Relaxed surfaces of BiSbY2 (R-3m)

Miller indices refer to the conventional cell with roughly a = 4.4 Å, c = 21.7 Å. A slab's termination, or an adsorbate's site, needn't be the most stable one. Unless it was free, the lattice is the bulk crystal's, which may come from another functional.

A (10-14) slab (3 Bi, 3 Sb and 6 Y atoms), relaxed in r2SCAN:
12
Lattice="4.4292 0 0 0 8.8619 0 0 0 21.608" pbc="T T F"
Bi 2.215 2.217 7.529
Sb 2.215 6.655 7.621
Y 0 4.47 7.772
Y 0 8.834 7.802
Sb 0 0.004 10.804
Y 2.215 2.189 10.804
Bi 0 4.435 10.804
Y 2.215 6.68 10.804
Y 0 0.035 13.806
Y 0 4.399 13.836
Sb 2.215 2.214 13.987
Bi 2.215 6.652 14.079

A (10-14) slab with H added as an adsorbate (6 Bi, 1 H, 6 Sb and 12 Y atoms), relaxed in r2SCAN with the first 16 atoms held:
25
Lattice="8.8584 0 0 0 8.8619 0 0 0 21.608" pbc="T T F"
Bi 2.215 2.217 6.279
Bi 6.644 2.217 6.279
Sb 2.215 6.655 6.371
Sb 6.644 6.655 6.371
Y 0 4.47 6.522
Y 4.429 4.47 6.522
Y 0 8.834 6.552
Y 4.429 8.834 6.552
Sb 0 0.004 9.554
Sb 4.429 0.004 9.554
Y 2.215 2.189 9.554
Y 6.644 2.189 9.554
Bi 0 4.435 9.554
Bi 4.429 4.435 9.554
Y 2.215 6.68 9.554
Y 6.644 6.68 9.554
Y 4.43 0.176 12.544
Y 4.43 4.253 12.575
Y 0 4.492 12.587
Y 0.001 8.806 12.555
Sb 2.145 2.214 12.752
Sb 6.715 2.214 12.751
Bi 2.401 6.651 12.86
Bi 6.459 6.651 12.859
H 0.001 6.654 13.143

A (10-14) slab with H added as an adsorbate (6 Bi, 1 H, 6 Sb and 12 Y atoms), relaxed in r2SCAN with the first 16 atoms held:
25
Lattice="8.8584 0 0 0 8.8619 0 0 0 21.608" pbc="T T F"
Bi 2.215 2.217 6.279
Bi 6.644 2.217 6.279
Sb 2.215 6.655 6.371
Sb 6.644 6.655 6.371
Y 0 4.47 6.522
Y 4.429 4.47 6.522
Y 0 8.834 6.552
Y 4.429 8.834 6.552
Sb 0 0.004 9.554
Sb 4.429 0.004 9.554
Y 2.215 2.189 9.554
Y 6.644 2.189 9.554
Bi 0 4.435 9.554
Bi 4.429 4.435 9.554
Y 2.215 6.68 9.554
Y 6.644 6.68 9.554
Y 4.555 0.046 12.546
Y 8.733 0.046 12.546
Y 0.073 4.39 12.584
Y 4.356 4.39 12.584
Sb 2.215 2.073 12.763
Sb 6.644 2.276 12.75
Bi 6.644 6.59 12.849
Bi 2.215 6.824 12.843
H 2.215 4.542 13.163

A (10-14) slab with H added as an adsorbate (6 Bi, 1 H, 6 Sb and 12 Y atoms), relaxed in r2SCAN with the first 16 atoms held:
25
Lattice="8.8584 0 0 0 8.8619 0 0 0 21.608" pbc="T T F"
Bi 2.215 2.217 6.279
Bi 6.644 2.217 6.279
Sb 2.215 6.655 6.371
Sb 6.644 6.655 6.371
Y 0 4.47 6.522
Y 4.429 4.47 6.522
Y 0 8.834 6.552
Y 4.429 8.834 6.552
Sb 0 0.004 9.554
Sb 4.429 0.004 9.554
Y 2.215 2.189 9.554
Y 6.644 2.189 9.554
Bi 0 4.435 9.554
Bi 4.429 4.435 9.554
Y 2.215 6.68 9.554
Y 6.644 6.68 9.554
Y 0 0.042 12.561
Y 4.429 0.043 12.578
Y 0 4.391 12.609
Sb 2.189 2.189 12.702
Sb 6.67 2.189 12.702
Bi 2.191 6.677 12.797
Bi 6.667 6.677 12.797
Y 4.429 4.388 12.881
H 4.429 4.365 14.858

A (10-14) slab with CO added as an adsorbate (6 Bi, 1 C, 1 O, 6 Sb and 12 Y atoms), relaxed in r2SCAN with the first 16 atoms held:
26
Lattice="8.8584 0 0 0 8.8619 0 0 0 21.608" pbc="T T F"
Bi 2.215 2.217 6.279
Bi 6.644 2.217 6.279
Sb 2.215 6.655 6.371
Sb 6.644 6.655 6.371
Y 0 4.47 6.522
Y 4.429 4.47 6.522
Y 0 8.834 6.552
Y 4.429 8.834 6.552
Sb 0 0.004 9.554
Sb 4.429 0.004 9.554
Y 2.215 2.189 9.554
Y 6.644 2.189 9.554
Bi 0 4.435 9.554
Bi 4.429 4.435 9.554
Y 2.215 6.68 9.554
Y 6.644 6.68 9.554
Y 0 0.048 12.59
Y 4.429 0.041 12.556
Y 0 4.396 12.585
Y 4.429 4.392 12.589
Sb 2.221 2.22 12.744
Sb 6.638 2.22 12.744
Bi 2.221 6.645 12.835
Bi 6.637 6.645 12.835
C 0 8.368 15.055
O 0 8.102 16.156
